Orthorhombic Sr3CoN3 from first principles

Sr3CoN3 was built from Sr3MnN3 (Cmcm; itself a constructed crystal) by replacing Mn by Co.

How was it computed?
r2SCAN: meta-GGA DFT (VASP), gave the structure
HSE06: hybrid DFT (VASP), at the r2SCAN geometry

Computing times, on virtual CPUs of a shared Intel Xeon server
Method | k-points | One run
r2SCAN (VASP) | 5×5×6 | 7.3 min on 16 CPUs
HSE06 (VASP) | 3×3×4 | 72 min on 16 CPUs
One run is the wall time to compute the 14-atom cell from scratch, at fixed geometry with those k-points, plus any analysis of its bands, orbitals and charges, which differs between methods.

Bulk Sr3CoN3 was computed with one antiparallel order, which can lower its symmetry. At its relaxed geometry under PBEsol, the parallel order ends within 15 meV per magnetic atom, so the true order is left open. That test may not hold for r2SCAN, which finds much larger moments.

What does the calculation predict?
Method | Band gap (eV) | Formation energy (eV/atom) | Volume per atom (Å³)
r2SCAN | 0.35 | −0.680 | 17.78
HSE06 | 1.40 | n/a | n/a

In r2SCAN the gap is direct; the valence edge is mainly Co d and N p; the conduction edge is mainly Co d and N p. N12 in the program VASP disagrees on the formation energy, giving −0.266 eV/atom. PBEsol+DMFT in the program w2dynamics has no result, as its moments came out too far above those with which the cell was relaxed.

What is known of its stability?
At 0 K, the machine-learned potential MACE-MPA-0 finds no imaginary vibration in a supercell of 28 atoms.

Where are the atoms?
The crystal is orthorhombic (Cmcm). Its primitive cell in POSCAR format:
Sr3CoN3
1.0
4.4354 -5.2374 0
4.4354 5.2374 0
0 0 5.3577
N Co Sr
6 2 6
Direct
0.1244 0.8756 0.75
0.8757 0.1243 0.25
0.5501 0.8281 0.75
0.4499 0.1719 0.25
0.8281 0.5501 0.25
0.1719 0.4499 0.75
0.3041 0.6959 0.75
0.6959 0.3041 0.25
0.8903 0.1097 0.75
0.1097 0.8903 0.25
0.8354 0.5939 0.75
0.1646 0.4061 0.25
0.5939 0.8354 0.25
0.4061 0.1646 0.75